Relaxed surfaces of Ca4CoO6 (R-3c)

Miller indices refer to the conventional cell with roughly a = 9.2 Å, c = 11.2 Å. A slab's termination, or an adsorbate's site, needn't be the most stable one. Unless it was free, the lattice is the bulk crystal's, which may come from another functional.

A (11-20) slab (16 Ca, 4 Co and 24 O atoms, net moment 4 μB), relaxed in r2SCAN:
44
Lattice="6.4281 0 0 -0.0818 9.0526 0 0 0 22.9329" pbc="T T F"
O 0.423 5.497 7.71
O 2.71 8.026 7.71
Ca 0.933 0.606 7.776
Ca 2.281 3.868 7.777
Ca 4.779 6.761 8.17
O 2.828 1.644 8.273
O 0.385 2.829 8.277
O 4.408 4.509 8.586
O 5.152 9.015 8.587
Ca 4.82 2.237 8.984
Co 6.334 4.504 9.155
Ca 1.565 6.762 9.186
Co 3.225 9.021 9.154
O 1.732 4.562 9.834
O 1.401 8.964 9.832
O 5.997 6.098 10.151
O 3.562 7.426 10.151
Ca 1.606 2.237 10.503
O 3.796 1.011 10.673
O 5.844 3.462 10.675
Ca 3.92 5.052 10.89
Ca 5.638 8.472 10.891
Ca 0.707 5.052 12.041
Ca 2.425 8.472 12.043
O 0.583 1.01 12.258
O 2.631 3.461 12.26
Ca 4.821 2.235 12.43
O 2.783 6.099 12.782
O 0.348 7.426 12.782
O 4.944 4.561 13.1
O 4.613 8.962 13.099
Ca 4.78 6.762 13.747
Co 3.12 4.504 13.779
Co 0.011 9.021 13.778
Ca 1.607 2.235 13.949
O 1.193 4.509 14.346
O 1.937 9.015 14.347
O 6.042 1.643 14.655
O 3.599 2.828 14.66
Ca 1.566 6.763 14.762
Ca 4.146 0.604 15.156
Ca 5.494 3.866 15.157
O 3.636 5.499 15.223
O 5.922 8.028 15.223

A (11-20) slab with H added as an adsorbate (16 Ca, 4 Co, 1 H and 24 O atoms, net moment 3 μB), relaxed in r2SCAN with the first 22 atoms held:
45
Lattice="6.4281 0 0 -0.0818 9.0526 0 0 0 22.9329" pbc="T T F"
Ca 0.933 0.606 6.526
Ca 2.281 3.868 6.527
O 0.423 5.497 6.46
O 2.71 8.026 6.46
Ca 4.779 6.761 6.92
O 2.828 1.644 7.023
O 0.385 2.829 7.027
O 4.408 4.509 7.336
O 5.152 9.015 7.337
Ca 4.82 2.237 7.734
Co 6.334 4.504 7.905
Ca 1.565 6.762 7.936
Co 3.225 9.021 7.904
O 1.732 4.562 8.584
O 1.401 8.964 8.582
O 5.997 6.098 8.901
O 3.562 7.426 8.901
Ca 1.606 2.237 9.253
O 3.796 1.011 9.423
O 5.844 3.462 9.425
Ca 3.92 5.052 9.64
Ca 5.638 8.472 9.641
Ca 0.719 5.043 10.796
Ca 2.425 8.455 10.779
O 0.575 1.001 11.005
O 2.659 3.44 10.995
Ca 4.812 2.25 11.156
O 0.306 7.422 11.529
O 2.778 6.136 11.555
O 4.974 4.575 11.885
O 4.606 8.975 11.853
Co 3.122 4.479 12.519
Ca 4.746 6.761 12.504
Co -0.003 9.031 12.518
Ca 1.653 2.228 12.682
O 1.934 9.013 13.089
O 1.237 4.493 13.16
O 6.069 1.638 13.397
Ca 1.496 6.801 13.444
O 3.597 2.837 13.519
Ca 4.147 0.628 13.912
Ca 5.585 3.798 13.865
O 5.899 8.025 13.969
O 3.628 5.525 14.151
H 3.169 4.941 14.763

A (11-20) slab (16 Ca, 4 Co and 24 O atoms, net moment 4 μB), relaxed in HSE06+D4 with the first 22 atoms held:
44
Lattice="6.4281 0 0 -0.0818 9.0526 0 0 0 22.9329" pbc="T T F"
Ca 0.933 0.606 6.526
Ca 2.281 3.868 6.527
O 0.423 5.497 6.46
O 2.71 8.026 6.46
Ca 4.779 6.761 6.92
O 2.828 1.644 7.023
O 0.385 2.829 7.027
O 4.408 4.509 7.336
O 5.152 9.015 7.337
Ca 4.82 2.237 7.734
Co 6.334 4.504 7.905
Ca 1.565 6.762 7.936
Co 3.225 9.021 7.904
O 1.732 4.562 8.584
O 1.401 8.964 8.582
O 5.997 6.098 8.901
O 3.562 7.426 8.901
Ca 1.606 2.237 9.253
O 3.796 1.011 9.423
O 5.844 3.462 9.425
Ca 3.92 5.052 9.64
Ca 5.638 8.472 9.641
Ca 0.713 5.047 10.776
Ca 2.418 8.478 10.776
O 0.579 1.012 10.992
O 2.632 3.459 10.993
Ca 4.82 2.236 11.155
O 2.784 6.088 11.518
O 0.347 7.437 11.518
O 4.926 4.562 11.84
O 4.631 8.961 11.838
Co 3.117 4.502 12.508
Ca 4.779 6.762 12.476
Co 0.012 9.023 12.507
Ca 1.605 2.236 12.672
O 1.205 4.509 13.066
O 1.924 9.017 13.066
O 6.046 1.637 13.381
O 3.592 2.834 13.384
Ca 1.565 6.763 13.481
Ca 4.152 0.611 13.875
Ca 5.486 3.86 13.876
O 3.634 5.498 13.939
O 5.923 8.027 13.939

A (11-20) slab with H added as an adsorbate (16 Ca, 4 Co, 1 H and 24 O atoms, net moment 3 μB), relaxed in HSE06+D4 with the first 22 atoms held:
45
Lattice="6.4281 0 0 -0.0818 9.0526 0 0 0 22.9329" pbc="T T F"
Ca 0.933 0.606 6.526
Ca 2.281 3.868 6.527
O 0.423 5.497 6.46
O 2.71 8.026 6.46
Ca 4.779 6.761 6.92
O 2.828 1.644 7.023
O 0.385 2.829 7.027
O 4.408 4.509 7.336
O 5.152 9.015 7.337
Ca 4.82 2.237 7.734
Co 6.334 4.504 7.905
Ca 1.565 6.762 7.936
Co 3.225 9.021 7.904
O 1.732 4.562 8.584
O 1.401 8.964 8.582
O 5.997 6.098 8.901
O 3.562 7.426 8.901
Ca 1.606 2.237 9.253
O 3.796 1.011 9.423
O 5.844 3.462 9.425
Ca 3.92 5.052 9.64
Ca 5.638 8.472 9.641
Ca 0.719 5.036 10.783
Ca 2.419 8.457 10.763
O 0.572 1.005 10.989
O 2.661 3.44 10.979
Ca 4.81 2.252 11.133
O 2.777 6.131 11.538
O 0.302 7.434 11.511
O 4.625 8.978 11.843
O 4.963 4.582 11.868
Co 3.119 4.479 12.494
Ca 4.747 6.761 12.476
Co -0.001 9.032 12.496
Ca 1.654 2.23 12.656
O 1.234 4.492 13.127
O 1.919 9.011 13.055
O 6.077 1.629 13.376
Ca 1.488 6.798 13.41
O 3.596 2.836 13.488
Ca 5.583 3.789 13.824
Ca 4.154 0.633 13.882
O 5.899 8.022 13.933
O 3.621 5.525 14.116
H 3.17 4.946 14.734
